Relaxed surfaces of Cs4Sb2I3Cl9 (P4mm)

Miller indices refer to the conventional cell with roughly a = 7.8 Å, c = 10.3 Å. A slab's termination, or an adsorbate's site, needn't be the most stable one. Unless it was free, the lattice is the bulk crystal's, which may come from another functional.

A (101) slab (18 Cl, 8 Cs, 6 I and 4 Sb atoms), relaxed in r2SCAN with the first 16 atoms held:
36
Lattice="7.905 0 0 0 13.0762 0 0 0 26.3215" pbc="T T F"
Cl 2.232 0.578 11.323
Cl 5.673 0.578 11.323
Cl 1.876 7.126 11.526
Cl 6.029 7.126 11.526
Cs 3.952 10.139 11.457
I 3.952 3.882 11.67
Cs 0 3.967 11.735
I 0 10.637 11.835
I 0 1.056 14.487
Cs 0 7.749 14.605
Cl 1.876 4.616 14.834
Cl 6.029 4.616 14.834
Cl 3.952 8.019 14.81
Cs 3.952 1.578 14.883
Cl 2.232 10.956 14.878
Cl 5.673 10.956 14.878
I 0 5.851 8.182
Cs 0 12.505 8.542
Cl 3.952 12.777 8.524
Cl 2.201 2.671 8.594
Cl 5.704 2.671 8.594
Cs 3.952 6.473 8.65
Cl 1.888 9.443 8.601
Cl 6.017 9.443 8.601
Sb 3.952 1.651 9.948
Sb 0 8.259 9.986
Sb 3.952 9.92 16.292
Sb 0 3.452 16.361
Cs 3.952 5.386 17.568
Cl 2.195 8.824 17.592
Cl 5.71 8.824 17.592
Cl 1.886 2.282 17.741
Cl 6.019 2.282 17.741
Cs 0 12.236 17.704
I 3.952 12.164 18.028
I 0 5.805 18.206

A (110) slab (18 Cl, 8 Cs, 6 I and 4 Sb atoms), relaxed in r2SCAN with the first 8 atoms held:
36
Lattice="10.4162 0 0 0 11.1793 0 0 0 27.5593" pbc="T T F"
Cl 5.031 0 13.418
Cl 10.37 5.59 13.639
Cs 2.312 2.795 13.78
Cs 7.98 2.795 13.78
Cs 2.312 8.384 13.78
Cs 7.98 8.384 13.78
Cl 10.37 0 13.921
Cl 5.031 5.59 14.141
Cl 10.235 5.698 8.33
Cl 4.836 0.007 8.514
Cs 7.865 3.042 8.615
Cs 2.153 8.501 8.681
I 7.801 10.99 10.845
I 2.883 5.551 10.914
Sb 4.989 0.004 10.972
Cl 5.126 2.433 10.992
Cl 10.231 2.995 11.032
Sb 10.304 5.626 10.993
Cl 4.808 8.752 10.999
Cl 2.576 0.128 11.061
I 7.257 5.707 11.077
Cl 10.376 8.297 11.156
Cl 10.376 2.707 16.403
I 7.257 0.117 16.482
Cl 2.576 5.718 16.498
Cl 10.231 8.585 16.527
Sb 10.304 0.037 16.566
Cl 4.808 3.163 16.56
Sb 4.989 5.594 16.587
Cl 5.126 8.023 16.568
I 2.883 11.141 16.646
I 7.801 5.401 16.715
Cs 2.153 2.911 18.879
Cs 7.865 8.632 18.945
Cl 4.836 5.597 19.046
Cl 10.235 0.109 19.229

A (101) slab (36 Cl, 16 Cs, 12 I and 8 Sb atoms), relaxed in r2SCAN with the first 20 atoms held:
72
Lattice="13.0762 0 0 0 15.8099 0 0 0 29.0735" pbc="T T F"
Sb 1.642 3.952 12.722
Sb 1.642 11.857 12.722
Sb 8.251 0 12.776
Sb 8.251 7.905 12.776
Cl 0.578 2.232 14.075
Cl 0.578 5.673 14.075
Cl 0.578 10.137 14.075
Cl 0.578 13.578 14.075
Cs 10.139 3.952 14.209
Cs 10.139 11.857 14.209
Cl 7.126 1.876 14.278
Cl 7.126 6.029 14.278
Cl 7.126 9.781 14.278
Cl 7.126 13.933 14.278
I 3.882 3.952 14.422
I 3.882 11.857 14.422
Cs 3.967 0 14.487
Cs 3.967 7.905 14.487
I 10.637 0 14.587
I 10.637 7.905 14.587
Cs 8.634 0 8.521
I 2.489 0 8.694
I 5.844 0 10.937
I 5.848 7.905 10.909
Cl 9.403 1.889 11.173
Cl 2.519 2.245 11.229
Cl 2.519 13.565 11.229
Cl 9.403 13.921 11.173
Cs 12.742 0 11.311
Cl 12.711 4.009 11.342
Cs 12.516 7.905 11.309
Cl 12.711 11.801 11.342
Cl 2.653 5.741 11.377
Cl 9.416 5.992 11.363
Cl 9.416 9.818 11.363
Cl 2.653 10.069 11.377
Cs 6.385 4.06 11.45
Cs 6.385 11.75 11.45
I 1.05 7.905 17.174
Cs 7.774 0 17.303
Cl 8.038 4.138 17.449
Cs 7.707 7.905 17.365
Cl 8.038 11.672 17.449
I 1.278 0 17.495
Cl 4.683 1.858 17.572
Cl 10.813 2.258 17.578
Cl 4.576 6.057 17.554
Cl 4.576 9.752 17.554
Cl 10.813 13.552 17.578
Cl 4.683 13.952 17.572
Cs 1.505 3.949 17.66
Cs 1.505 11.861 17.66
Cl 11.056 5.658 17.775
Cl 11.056 10.152 17.775
Sb 9.853 3.941 19.034
Sb 9.853 11.869 19.034
Sb 3.392 7.905 19.091
Sb 3.514 0 19.181
Cl 8.546 2.244 20.192
Cs 5.353 4.087 20.249
Cs 5.353 11.723 20.249
Cl 8.546 13.566 20.192
Cl 8.786 5.7 20.336
Cl 8.786 10.11 20.336
Cl 2.53 1.941 20.539
Cl 2.208 5.998 20.46
Cs 12.257 7.905 20.503
Cl 2.208 9.812 20.46
Cl 2.53 13.869 20.539
I 11.966 3.714 20.828
I 11.966 12.095 20.828
I 5.766 7.905 20.971

A (201) slab (27 Cl, 12 Cs, 9 I and 6 Sb atoms), relaxed in r2SCAN with the first 22 atoms held:
54
Lattice="7.905 0 0 0 22.2818 0 0 0 29.0284" pbc="T T F"
Cs 0 10.498 12.53
Cs 3.952 21.639 12.53
Cl 3.952 10.814 12.65
I 0 22.223 12.751
Cl 1.876 18.769 13.448
Cl 6.029 18.769 13.448
Sb 3.952 13.068 13.505
Cl 1.876 7.557 13.634
Cl 6.029 7.557 13.634
I 0 4.043 14.308
Cs 3.952 4.656 14.541
I 3.952 15.697 14.502
Cs 0 15.797 14.541
Cl 2.232 12.429 15.103
Cl 5.673 12.429 15.103
Sb 0 6.879 15.384
Cl 2.232 1.107 15.581
Cl 5.673 1.107 15.581
Cs 3.952 9.095 16.225
Cs 0 20.236 16.225
Cl 3.952 20.553 16.345
I 0 9.68 16.447
Cl 2.117 3.772 8.126
Cl 5.788 3.772 8.126
Cs 0 0.793 9.039
Cl 3.952 0.955 9.022
Sb 3.952 3.291 9.717
Cl 1.877 20.134 10.004
Cl 6.028 20.134 10.004
I 3.952 6.047 10.636
I 0 16.622 10.613
Cs 0 5.458 10.817
Cs 3.952 17.314 10.879
Cl 2.224 2.711 11.437
Cl 5.68 2.711 11.437
Sb 0 19.427 11.67
Cl 2.192 13.659 11.9
Cl 5.713 13.659 11.9
Cl 1.88 6.176 17.056
Cl 6.025 6.176 17.056
Sb 3.952 0.519 17.244
Cl 1.834 17.278 17.313
Cl 6.071 17.278 17.313
Cs 0 3.114 17.946
I 0 13.812 18.033
Cs 3.952 14.518 18.243
I 3.952 3.179 18.287
Cl 2.178 22.115 18.804
Cl 5.727 22.115 18.804
Sb 0 16.581 19.143
Cs 3.952 18.884 19.697
I 0 19.353 20.149
Cl 1.906 16.01 20.701
Cl 5.999 16.01 20.701

A (100) slab (18 Cl, 8 Cs, 6 I and 4 Sb atoms), relaxed in r2SCAN with the first 14 atoms held:
36
Lattice="7.905 0 0 0 10.4162 0 0 0 31.8346" pbc="T T F"
Cs 3.952 2.312 13.863
I 0 2.937 13.863
I 0 7.324 13.863
Cs 3.952 7.98 13.863
Sb 0 10.358 13.863
Cl 1.876 10.37 15.74
Cl 6.029 10.37 15.74
Cl 2.232 5.031 16.095
Cl 5.673 5.031 16.095
Cs 0 2.312 17.816
Cl 3.952 2.65 17.816
Sb 3.952 5.06 17.816
I 3.952 7.873 17.816
Cs 0 7.98 17.816
Cl 2.117 4.92 8.197
Cl 5.788 4.92 8.197
I 3.952 7.944 9.723
Sb 3.952 5.053 9.854
Cs 0 2.586 10.121
Cl 3.952 2.614 10.051
Cs 0 7.55 10.098
Cl 2.223 5.132 11.669
Cl 5.682 5.132 11.669
Cl 1.831 10.358 11.955
Cl 6.074 10.358 11.955
Cl 2.223 5.025 19.552
Cl 5.682 5.025 19.552
Cl 1.84 10.351 19.857
Cl 6.065 10.351 19.857
Cs 3.952 2.217 21.545
Cs 3.952 8.058 21.742
I 0 2.9 21.804
I 0 7.371 21.76
Sb 0 10.353 21.826
Cl 1.903 10.357 23.483
Cl 6.002 10.357 23.483
